Relaxed point defects in NbAsO5 (P-1)

Each is one defect in a periodic cell, named by the atoms that it adds and removes. Nearby atoms may have rearranged, and its site needn't be the most stable one. Unless it was free, the lattice is the bulk crystal's, which may come from another functional.

One O vacancy (As14Nb14O69), relaxed in r2SCAN:
97
Lattice="7.0286 3.7309 6.1456 9.388 -5.2424 0.1465 25.6138 -3.7695 -5.7037" pbc="T T T"
As 27.846 -5.549 -4.304
Nb 20.966 -2.955 -4.252
Nb 34.811 -8.08 -4.144
O 22.494 -4.07 -4.044
O 26.481 -6.654 -3.88
O 31.226 -6.574 -3.904
O 24.015 -5.846 -2.903
O 33.37 -5.904 -2.792
O 28.759 -5.939 -2.728
O 15.645 -3.223 -2.57
O 25.054 -3.271 -2.52
O 20.343 -3.233 -2.516
O 29.601 -3.257 -2.398
O 17.239 -4.939 -1.466
O 13.108 -2.442 -1.493
O 21.884 -4.956 -1.386
O 26.574 -4.933 -1.375
O 17.778 -2.454 -1.448
O 22.442 -2.452 -1.387
O 31.191 -4.951 -1.267
O 27.108 -2.43 -1.334
O 31.702 -2.446 -1.302
Nb 23.384 -6.075 -1.157
Nb 18.71 -6.049 -1.241
O 35.86 -4.927 -1.166
Nb 28.053 -6.085 -1.039
Nb 32.679 -6.059 -1.038
Nb 37.342 -6.043 -0.965
As 11.712 -3.472 -0.968
As 16.389 -3.46 -0.951
As 21.053 -3.492 -0.876
As 25.729 -3.49 -0.844
As 30.319 -3.486 -0.768
As 34.985 -3.452 -0.68
O 15.004 -4.396 -0.359
O 6.276 -1.854 -0.445
O 19.624 -4.462 -0.294
O 24.293 -4.44 -0.252
O 10.92 -1.906 -0.341
O 15.609 -1.852 -0.319
O 10.295 -4.495 -0.246
O 20.253 -1.913 -0.226
O 24.923 -1.898 -0.221
O 34.131 -1.934 -0.206
O 33.582 -4.478 -0.095
O 28.929 -4.449 -0.132
O 29.566 -1.877 -0.113
O 38.249 -4.42 -0.042
O 4.025 -0.707 0.578
O 7.771 -3.372 0.682
O 8.463 -0.87 0.697
O 12.484 -3.408 0.764
O 17.162 -3.401 0.795
O 13.136 -0.855 0.768
O 21.807 -3.438 0.861
O 26.479 -3.413 0.906
O 22.417 -0.884 0.885
O 17.776 -0.842 0.858
O 31.113 -3.416 0.968
O 27.109 -0.84 0.964
O 35.726 -3.346 1.079
O 31.823 -0.88 1.068
As 6.999 -1.744 1.316
As 11.724 -1.813 1.382
As 16.353 -1.819 1.439
As 21.017 -1.849 1.528
As 25.69 -1.831 1.537
As 30.331 -1.841 1.625
Nb 4.728 0.767 1.575
Nb 9.349 0.754 1.634
Nb 14.039 0.769 1.677
Nb 23.316 0.699 1.836
Nb 18.676 0.75 1.818
O 10.326 -2.918 1.896
O 14.967 -2.816 1.932
O 10.846 -0.385 1.871
O 6.292 -0.271 1.884
O 15.53 -0.329 1.941
O 19.62 -2.882 2.011
O 24.284 -2.857 2.031
O 20.162 -0.364 2.014
O 28.928 -2.867 2.138
O 24.844 -0.377 2.054
O 12.426 -2.071 3.006
O 17.081 -2.088 3.062
O 21.728 -2.08 3.131
O 26.404 -2.121 3.161
O 8.702 0.478 3.348
O 13.324 0.558 3.412
O 17.987 0.521 3.567
O 10.79 1.334 4.525
O 14.919 -1.165 4.608
O 19.534 -1.2 4.645
O 15.467 1.301 4.572
Nb 16.411 -2.358 4.789
Nb 21.051 -2.301 4.914
As 14.038 0.29 5.001
